Relaxed point defects in LuBO3 (C2/c)

Each is one defect in a periodic cell, named by the atoms that it adds and removes. Nearby atoms may have rearranged, and its site needn't be the most stable one. Unless it was free, the lattice is the bulk crystal's, which may come from another functional.

N in place of one O atom (B18Lu18NO53, charge -1), loosely relaxed in r2SCAN:
90
Lattice="-1.93 3.2236 -8.7172 -11.1463 0 0.004 -5.5731 9.6708 0.002" pbc="T T T"
Lu -10.296 4.836 -8.712
Lu -2.876 4.805 -8.688
Lu -8.461 8.023 -8.713
Lu -15.84 8.075 -8.695
Lu -12.13 8.088 -8.652
Lu -14.034 11.245 -8.709
O -12.053 5.776 -7.856
O -6.466 9.082 -7.851
O -4.84 5.824 -7.754
O -8.429 6.037 -7.783
O -10.365 9.088 -7.765
O -14.08 9.29 -7.79
O -12.033 12.304 -7.84
O -8.426 12.479 -7.788
O -15.975 12.287 -7.741
B -7.047 2.978 -6.566
O -7.175 4.472 -6.551
B -12.627 6.239 -6.567
B -7.042 9.424 -6.567
B -9.768 2.975 -6.501
O -9.633 4.467 -6.517
B -8.408 5.329 -6.534
O -14.009 5.539 -6.53
B -4.203 6.196 -6.509
O -15.243 7.681 -6.524
N -12.721 7.708 -6.55
B -13.944 8.532 -6.536
O -8.399 8.787 -6.536
B -9.757 9.43 -6.505
O -9.631 10.924 -6.517
O -7.171 10.918 -6.549
B -8.401 11.782 -6.535
O -13.979 12.014 -6.53
O -6.416 2.62 -5.322
O -2.807 2.809 -5.283
O -12.002 5.756 -5.317
O -8.384 6.034 -5.283
O -6.419 9.067 -5.322
O -14.037 9.291 -5.279
O -10.356 2.627 -5.225
O -4.793 5.848 -5.223
O -10.326 9.094 -5.218
Lu -13.922 4.807 -4.373
Lu -12.121 8.044 -4.442
Lu -8.375 8.021 -4.359
Lu -15.833 8.107 -4.375
Lu -13.944 11.243 -4.357
Lu -12.102 1.616 -4.345
Lu -4.706 1.649 -4.35
Lu -6.533 4.838 -4.348
Lu -10.288 4.867 -4.341
O -8.282 3.823 -3.473
O -13.861 7.04 -3.492
O -8.277 10.268 -3.479
O -4.689 3.63 -3.424
O -12.232 3.811 -3.379
O -10.256 6.861 -3.426
O -6.666 7.05 -3.389
O -15.849 10.092 -3.425
O -12.216 10.284 -3.399
O -4.656 0.887 -2.183
B -10.239 1.114 -2.172
O -9.008 1.977 -2.191
B -8.879 3.476 -2.199
O -10.238 4.102 -2.172
B -4.658 4.341 -2.177
O -5.889 5.209 -2.16
O -3.433 5.206 -2.194
B -14.448 6.701 -2.217
B -6.022 6.704 -2.153
O -4.665 7.338 -2.196
B -10.245 7.566 -2.174
O -11.462 8.43 -2.153
O -9.004 8.428 -2.192
B -11.596 9.913 -2.153
B -8.868 9.92 -2.203
O -11.467 1.973 -2.142
B -11.595 3.469 -2.132
O -2.668 0.605 -0.962
O -8.239 3.82 -0.955
O -13.83 7.072 -0.971
O -10.201 0.395 -0.934
O -6.607 0.607 -0.877
O -4.643 3.636 -0.928
O -12.187 3.816 -0.861
O -10.211 6.864 -0.916
O -6.599 7.056 -0.872
Lu -4.616 1.65 -0.013
Lu -15.754 8.098 -0.007
Lu -8.363 8.054 0.001

N in place of one O atom (B18Lu18NO53, charge +1, atomic moments summing to 1.4 μB), loosely relaxed in r2SCAN:
90
Lattice="-1.93 3.2236 -8.7172 -11.1463 0 0.004 -5.5731 9.6708 0.002" pbc="T T T"
Lu -6.54 4.868 -8.707
Lu -8.454 8.032 -8.697
Lu -15.855 8.055 -8.698
Lu -14.031 11.241 -8.687
O -12.119 5.895 -7.972
O -8.441 6.047 -7.763
O -10.408 9.062 -7.755
O -6.466 9.074 -7.842
O -13.979 9.238 -7.765
O -12.04 12.294 -7.839
O -8.439 12.489 -7.79
O -4.8 5.824 -7.737
O -15.985 12.297 -7.74
B -12.661 6.21 -6.691
B -7.05 2.972 -6.564
B -7.055 9.425 -6.57
O -7.188 10.918 -6.56
B -9.781 2.978 -6.497
O -9.646 4.474 -6.507
O -7.185 4.467 -6.548
B -8.412 5.334 -6.525
O -13.957 5.541 -6.489
B -4.194 6.185 -6.488
O -15.198 7.677 -6.495
O -12.734 7.666 -6.5
B -13.98 8.546 -6.513
O -8.422 8.79 -6.529
B -9.784 9.428 -6.51
O -9.649 10.917 -6.534
B -8.419 11.775 -6.547
O -13.99 12.015 -6.532
N -11.813 5.713 -5.549
O -6.426 2.617 -5.314
O -2.832 2.802 -5.287
O -8.382 6.028 -5.26
O -6.425 9.067 -5.323
O -13.954 9.269 -5.274
O -10.352 2.632 -5.211
O -4.786 5.83 -5.223
O -10.379 9.093 -5.229
Lu -4.699 1.649 -4.366
Lu -8.364 8.037 -4.366
Lu -4.718 8.096 -4.35
Lu -13.963 11.263 -4.366
Lu -6.54 11.278 -4.369
Lu -2.901 4.722 -4.304
Lu -10.154 4.837 -4.25
Lu -6.538 4.84 -4.348
Lu -12.155 8.23 -4.288
O -8.262 3.808 -3.455
O -10.321 6.869 -3.451
O -13.813 6.978 -3.512
O -8.293 10.268 -3.492
O -4.679 3.63 -3.409
O -12.213 3.876 -3.41
O -6.642 7.063 -3.393
O -15.831 10.083 -3.431
O -12.249 10.293 -3.366
O -4.67 0.9 -2.182
B -10.243 1.116 -2.181
O -11.475 1.991 -2.182
O -9.005 1.971 -2.184
B -11.606 3.487 -2.152
B -8.856 3.452 -2.175
O -5.89 5.205 -2.153
O -3.436 5.192 -2.165
B -14.419 6.68 -2.209
O -4.631 7.328 -2.199
B -10.261 7.573 -2.19
O -9.027 8.423 -2.218
B -8.887 9.92 -2.221
O -10.222 4.099 -2.147
B -4.674 4.339 -2.146
B -6.01 6.702 -2.148
O -11.477 8.452 -2.137
B -11.595 9.949 -2.116
O -2.685 0.592 -0.975
O -13.794 7.051 -0.967
O -10.234 0.407 -0.936
O -4.65 3.631 -0.905
O -12.207 3.832 -0.891
O -8.228 3.814 -0.945
O -10.226 6.862 -0.946
O -6.588 7.063 -0.874
O -6.602 0.619 -0.846
Lu -8.356 1.606 0.002
Lu -0.981 1.558 -0.036
Lu -10.195 4.901 -0.019
Lu -15.756 8.097 -0.008
Lu -8.359 8.061 -0.01

N in place of one O atom (B18Lu18NO53, atomic moments summing to 0.8 μB), loosely relaxed in r2SCAN:
90
Lattice="-1.93 3.2236 -8.7172 -11.1463 0 0.004 -5.5731 9.6708 0.002" pbc="T T T"
Lu -2.888 4.801 -8.708
Lu -15.853 8.045 -8.709
Lu -8.45 8.017 -8.707
Lu -14.027 11.238 -8.694
Lu -10.279 11.291 -8.707
O -12.058 5.829 -7.861
O -4.839 5.831 -7.754
O -8.434 6.03 -7.787
O -10.378 9.071 -7.765
O -6.463 9.073 -7.848
O -14.024 9.242 -7.789
O -12.036 12.294 -7.841
O -8.43 12.477 -7.789
O -15.972 12.283 -7.745
B -7.047 2.968 -6.564
B -12.64 6.195 -6.569
N -12.748 7.686 -6.562
B -7.042 9.42 -6.568
O -7.173 10.914 -6.554
B -9.77 2.97 -6.502
O -9.64 4.464 -6.52
O -7.182 4.462 -6.549
B -8.411 5.327 -6.535
O -14.006 5.528 -6.532
B -4.21 6.186 -6.503
O -15.246 7.68 -6.515
B -13.986 8.529 -6.526
O -8.404 8.784 -6.535
B -9.766 9.419 -6.506
O -9.632 10.912 -6.519
B -8.404 11.775 -6.537
O -13.982 12.001 -6.528
O -6.417 2.611 -5.32
O -2.81 2.805 -5.285
O -12.009 5.829 -5.311
O -8.385 6.031 -5.284
O -6.416 9.065 -5.321
O -13.975 9.245 -5.265
O -10.355 2.624 -5.225
O -4.792 5.842 -5.22
O -10.347 9.078 -5.223
Lu -12.107 1.611 -4.351
Lu -4.7 1.648 -4.357
Lu -13.94 4.795 -4.36
Lu -6.534 4.832 -4.355
Lu -10.278 4.87 -4.356
Lu -8.357 8.022 -4.366
Lu -4.702 8.09 -4.354
Lu -13.936 11.243 -4.36
Lu -12.088 8.078 -4.313
O -8.282 3.812 -3.493
O -13.85 7.039 -3.478
O -8.284 10.268 -3.481
O -4.684 3.63 -3.427
O -12.222 3.827 -3.395
O -10.259 6.859 -3.423
O -6.652 7.051 -3.389
O -15.827 10.083 -3.427
O -12.225 10.27 -3.384
O -4.66 0.888 -2.178
B -10.231 1.114 -2.177
O -11.459 1.977 -2.16
O -8.999 1.978 -2.192
B -8.867 3.468 -2.216
O -10.227 4.107 -2.187
B -4.66 4.337 -2.177
O -5.89 5.201 -2.16
O -3.431 5.199 -2.191
B -14.441 6.693 -2.204
O -4.657 7.329 -2.181
B -10.223 7.565 -2.173
O -11.456 8.428 -2.153
O -8.998 8.424 -2.192
B -8.87 9.919 -2.206
B -11.593 3.471 -2.149
B -6.019 6.695 -2.146
B -11.592 9.925 -2.137
O -2.67 0.604 -0.964
O -8.239 3.834 -0.969
O -13.814 7.055 -0.959
O -10.203 0.408 -0.929
O -6.608 0.593 -0.864
O -4.638 3.63 -0.928
O -12.169 3.823 -0.873
O -10.203 6.858 -0.925
O -6.6 7.047 -0.869
Lu -8.358 1.607 0.003
Lu -4.617 1.644 -0.003
Lu -10.148 4.88 -0.036
Lu -15.753 8.096 -0.004

N in place of one O atom (B18Lu18NO53, charge +3), loosely relaxed in r2SCAN:
90
Lattice="-1.93 3.2236 -8.7172 -11.1463 0 0.004 -5.5731 9.6708 0.002" pbc="T T T"
Lu -6.558 4.856 -8.692
Lu -17.688 11.321 -8.702
Lu -14.044 11.296 -8.702
O -12.068 5.866 -7.852
O -4.809 5.886 -7.752
O -8.435 6.01 -7.796
O -6.489 9.018 -7.837
O -14.028 9.211 -7.82
O -12.034 12.307 -7.836
O -8.465 12.489 -7.792
O -15.981 12.282 -7.742
O -10.874 8.794 -7.184
B -7.049 2.966 -6.556
B -12.584 5.853 -6.588
N -11.832 8.215 -6.596
O -8.525 8.744 -6.619
B -14.258 8.769 -6.552
B -7.097 9.379 -6.588
O -9.72 10.837 -6.605
O -7.248 10.869 -6.572
B -8.457 11.754 -6.563
B -9.772 2.967 -6.495
O -9.651 4.464 -6.526
O -7.19 4.461 -6.541
B -8.418 5.319 -6.535
O -13.963 5.562 -6.527
B -4.224 6.205 -6.499
O -15.208 7.735 -6.462
O -13.984 11.996 -6.529
B -9.711 9.453 -6.225
O -11.969 5.962 -5.383
O -13.782 9.248 -5.38
O -6.421 2.614 -5.307
O -2.895 2.78 -5.322
O -8.401 6.032 -5.283
O -6.5 9.007 -5.334
O -10.351 2.628 -5.219
O -4.791 5.857 -5.243
O -10.179 9.173 -4.941
Lu -6.555 4.823 -4.373
Lu -10.236 4.876 -4.366
Lu -6.545 11.275 -4.394
Lu -8.339 1.611 -4.335
Lu -4.704 1.695 -4.311
Lu -2.864 4.771 -4.331
Lu -8.331 7.989 -4.319
Lu -4.79 8.046 -4.262
Lu -12.082 8.078 -4.214
O -12.259 3.816 -3.459
O -8.271 3.816 -3.468
O -13.902 7.067 -3.475
O -4.662 3.667 -3.437
O -10.268 6.827 -3.376
O -15.777 10.065 -3.45
O -12.251 10.244 -3.355
O -8.246 10.326 -3.442
O -6.648 7.045 -3.347
O -10.264 4.077 -2.261
O -4.666 0.909 -2.172
B -10.222 1.107 -2.195
O -11.468 1.96 -2.209
O -8.997 1.991 -2.168
B -11.626 3.438 -2.233
B -8.879 3.48 -2.203
B -4.66 4.35 -2.187
O -5.895 5.179 -2.169
O -3.437 5.214 -2.181
B -14.454 6.713 -2.179
O -8.99 8.449 -2.207
B -8.876 9.958 -2.228
B -6.053 6.662 -2.09
O -4.693 7.317 -2.11
B -10.195 7.558 -2.142
O -11.422 8.425 -2.099
B -11.584 9.928 -2.123
O -2.687 0.628 -0.955
O -10.233 0.415 -0.93
O -4.636 3.62 -0.941
O -12.201 3.809 -0.935
O -8.321 3.907 -0.924
O -10.127 6.86 -0.872
O -13.812 7.057 -0.943
O -6.598 0.593 -0.845
O -6.67 6.952 -0.806
Lu -10.34 4.836 -0.21
Lu -0.973 1.573 -0.063
Lu -6.426 4.696 -0.052
Lu -8.326 8.238 -0.065
Lu -8.339 1.573 -0.013
Lu -2.832 4.796 -0.046

N in place of one O atom (B18Lu18NO53, charge +2, atomic moments summing to 0.7 μB), loosely relaxed in r2SCAN:
90
Lattice="-1.93 3.2236 -8.7172 -11.1463 0 0.004 -5.5731 9.6708 0.002" pbc="T T T"
Lu -6.561 4.852 -8.703
Lu -17.69 11.318 -8.7
O -12.067 5.785 -7.842
O -4.826 5.863 -7.755
O -8.427 6.007 -7.796
O -6.474 9.039 -7.838
O -14.059 9.255 -7.793
O -12.042 12.309 -7.838
O -8.454 12.489 -7.792
O -15.975 12.286 -7.745
O -10.768 8.824 -7.244
B -7.052 2.967 -6.556
B -12.579 5.821 -6.582
N -11.838 8.187 -6.613
O -8.48 8.761 -6.606
B -7.084 9.393 -6.579
O -9.691 10.855 -6.599
O -7.223 10.886 -6.559
B -8.447 11.753 -6.557
B -9.771 2.97 -6.496
O -9.645 4.465 -6.521
O -7.186 4.461 -6.538
B -8.414 5.319 -6.532
O -13.976 5.576 -6.54
B -4.227 6.202 -6.508
O -15.221 7.718 -6.504
B -14.295 8.787 -6.54
O -13.985 11.999 -6.53
B -9.75 9.425 -6.29
O -12.008 5.843 -5.351
O -6.422 2.614 -5.31
O -2.878 2.793 -5.315
O -8.394 6.035 -5.284
O -6.469 9.022 -5.329
O -13.947 9.256 -5.322
O -10.352 2.632 -5.22
O -4.79 5.86 -5.243
O -10.17 9.179 -4.959
Lu -6.546 4.83 -4.362
Lu -10.245 4.871 -4.351
Lu -6.54 11.284 -4.376
Lu -8.356 1.608 -4.336
Lu -4.692 1.687 -4.333
Lu -2.844 4.779 -4.332
Lu -8.326 8.01 -4.336
Lu -12.074 8.087 -4.31
Lu -4.75 8.071 -4.28
O -8.271 3.819 -3.463
O -13.89 7.063 -3.485
O -4.673 3.661 -3.433
O -12.26 3.813 -3.418
O -10.271 6.833 -3.401
O -6.648 7.042 -3.355
O -15.806 10.081 -3.435
O -12.249 10.249 -3.381
O -8.234 10.322 -3.433
O -4.666 0.903 -2.185
B -10.23 1.109 -2.18
O -11.468 1.969 -2.175
O -9 1.989 -2.167
B -11.614 3.451 -2.192
B -8.88 3.482 -2.195
O -10.255 4.084 -2.238
B -4.666 4.349 -2.185
O -5.899 5.183 -2.158
O -3.44 5.213 -2.186
B -14.449 6.715 -2.191
B -10.211 7.561 -2.164
O -8.996 8.441 -2.213
B -8.876 9.946 -2.225
B -6.052 6.668 -2.1
O -4.689 7.322 -2.124
O -11.434 8.426 -2.131
B -11.587 9.92 -2.147
O -13.811 7.059 -0.954
O -10.224 0.401 -0.931
O -6.601 0.592 -0.867
O -2.697 0.609 -0.945
O -4.642 3.625 -0.934
O -12.185 3.818 -0.893
O -8.304 3.889 -0.923
O -10.155 6.868 -0.889
O -6.666 6.967 -0.812
Lu -10.295 4.859 -0.128
Lu -8.343 1.577 -0.01
Lu -0.975 1.568 -0.045
Lu -6.454 4.718 -0.025
Lu -2.828 4.804 -0.044
Lu -12.109 8.066 -0.001
Lu -8.339 8.203 -0.046
